Relaxed crystal structures

MnSbO4 (P21/c), relaxed in r2SCAN+U:
{"group": "P2_1/c", "cell": {"a": 5.661, "b": 4.722, "c": 5.556, "beta": 114.49}, "sites": [["Mn", "2a", 0, 0, 0], ["Sb", "2d", 0.5, 0, 0.5], ["O", "4e", 0.8428, 0.3204, 0.1632], ["O", "4e", 0.6463, 0.8007, 0.8477]]}

MnAsO4 (P21/c), relaxed in r2SCAN+U:
{"group": "P2_1/c", "cell": {"a": 5.437, "b": 4.53, "c": 5.235, "beta": 113.65}, "sites": [["Mn", "2a", 0, 0, 0], ["As", "2d", 0.5, 0, 0.5], ["O", "4e", 0.828, 0.3371, 0.1406], ["O", "4e", 0.6337, 0.7884, 0.8298]]}

NiMnWO6 (P42nm), relaxed in r2SCAN+U:
{"group": "P4_2nm", "cell": {"a": 4.576, "c": 8.79}, "sites": [["W", "2a", 0, 0, 0], ["Mn", "2a", 0, 0, 0.3386], ["Ni", "2a", 0, 0, 0.6698], ["O", "4c", 0.2981, 0.2981, 0.995], ["O", "4c", 0.2912, 0.2912, 0.3496], ["O", "4c", 0.3139, 0.3139, 0.6718]]}

MnSb2O6 (P42/mnm), relaxed in PBE+U:
{"group": "P4_2/mnm", "cell": {"a": 4.802, "c": 9.554}, "sites": [["Mn", "2a", 0, 0, 0], ["Sb", "4e", 0, 0, 0.3322], ["O", "4f", 0.3153, 0.3153, 0], ["O", "8j", 0.2989, 0.2989, 0.3234]]}

MnTa2O6 (P42/mnm), relaxed in PBE+U:
{"group": "P4_2/mnm", "cell": {"a": 4.837, "c": 9.385}, "sites": [["Mn", "2a", 0, 0, 0], ["Ta", "4e", 0, 0, 0.332], ["O", "4f", 0.3167, 0.3167, 0], ["O", "8j", 0.2921, 0.2921, 0.3166]]}

BaMnO3 (P63/mmc), relaxed in PBE+U:
{"group": "P6_3/mmc", "cell": {"a": 5.759, "c": 4.927}, "sites": [["Ba", "2d", "1/3", "2/3", 0.75], ["Mn", "2a", 0, 0, 0], ["O", "6h", 0.1486, 0.2972, 0.25]]}

MnPtO4 (I41md), relaxed in r2SCAN+U:
{"group": "I4_1md", "cell": {"a": 6.326, "c": 6.041}, "sites": [["Mn", "4a", 0, 0, 0], ["Pt", "4a", 0, 0, 0.5032], ["O", "8b", 0, 0.304, 0.0135], ["O", "8b", 0, 0.3105, 0.492]]}
